Relaxed structures: Al0.125Ga0.875Sb/In0.125Ga0.875Sb on InAs(001)

Each layer is strained to the substrate's lattice, and an alloy is one quasirandom cell.

A superlattice of the two layers (Al4Ga40In4Sb48), relaxed in r2SCAN:
96
Lattice="8.6069 0 0 0 8.6069 0 0 0 37.1284" pbc="T T T"
Ga 0.023 4.332 0.767
Ga 4.283 4.328 0.825
Al 0.021 8.579 0.761
Ga 4.28 8.578 0.776
Sb 2.139 4.33 2.35
Sb 6.469 4.313 2.299
Sb 2.154 8.579 2.339
Sb 6.45 8.594 2.286
Ga 2.15 2.149 3.845
Al 6.456 2.147 3.835
Ga 6.457 6.456 3.841
Ga 2.151 6.457 3.896
Sb 0.005 2.149 5.384
Sb 4.297 2.153 5.382
Sb 4.316 6.454 5.393
Sb 8.594 6.458 5.396
Ga 4.303 0.002 6.919
Ga 8.605 0.002 6.92
Ga 4.303 4.301 6.919
Ga 8.605 4.301 6.919
Sb 6.457 0.003 8.446
Sb 2.152 4.305 8.447
Sb 6.453 4.301 8.448
Sb 2.148 8.606 8.445
Ga 2.148 2.151 9.975
Ga 6.455 2.151 9.974
Ga 2.148 6.456 9.975
Ga 6.455 6.457 9.974
Sb 4.304 2.14 11.497
Sb 8.602 2.157 11.508
Sb -0.001 6.451 11.51
Sb 4.301 6.468 11.5
Ga 4.305 4.303 12.997
Ga 8.603 4.303 13.044
Ga 4.303 0.002 13.053
Al 8.601 0.001 13.057
Sb 2.176 4.293 14.538
Sb 2.16 0.013 14.592
Sb 6.427 4.304 14.552
Sb 6.442 8.601 14.605
Ga 2.179 2.177 16.118
Al 6.428 2.171 16.129
Ga 2.177 6.433 16.065
Ga 6.425 6.43 16.114
Sb 0.012 2.246 17.614
Sb 0.023 6.375 17.561
Sb 4.29 2.157 17.713
Sb 4.273 6.449 17.66
Ga 0.032 4.334 19.209
Ga 4.276 4.325 19.23
In 0.028 8.591 19.213
Ga 4.265 8.584 19.222
Sb 6.462 4.394 20.702
Sb 2.15 4.311 20.808
Sb 6.364 8.511 20.781
Sb 2.232 8.606 20.891
Ga 2.171 2.175 22.383
In 6.449 2.17 22.355
Ga 2.166 6.437 22.388
Ga 6.439 6.432 22.367
Sb 4.307 6.439 23.929
Sb 8.602 6.455 23.905
Sb 0.084 2.151 23.981
Sb 4.23 2.161 24.001
Ga 0.012 4.319 25.477
Ga 4.294 4.317 25.48
Ga 0.012 8.59 25.48
Ga 4.293 8.589 25.483
Sb 6.456 0 27.011
Sb 2.165 4.317 27.006
Sb 6.444 4.304 26.989
Sb 2.153 8.594 27.029
Ga 2.17 2.167 28.537
Ga 6.437 2.166 28.538
Ga 2.171 6.441 28.537
Ga 6.436 6.441 28.537
Sb 0.001 2.233 30.034
Sb 0.012 6.378 30.014
Sb 4.303 2.148 30.11
Sb 4.289 6.457 30.092
Ga 0.022 4.319 31.633
Ga 4.291 4.314 31.633
Ga 4.284 8.594 31.647
In 0.022 8.597 31.66
Sb 6.457 4.382 33.129
Sb 2.161 4.301 33.207
Sb 6.362 8.519 33.232
Sb 2.246 0.006 33.312
Ga 2.183 2.183 34.804
In 6.442 2.178 34.807
Ga 2.177 6.427 34.786
Ga 6.431 6.42 34.792
Sb 0.005 6.444 36.3
Sb 0.098 2.163 36.404
Sb 4.299 6.425 36.357
Sb 4.221 2.175 36.456
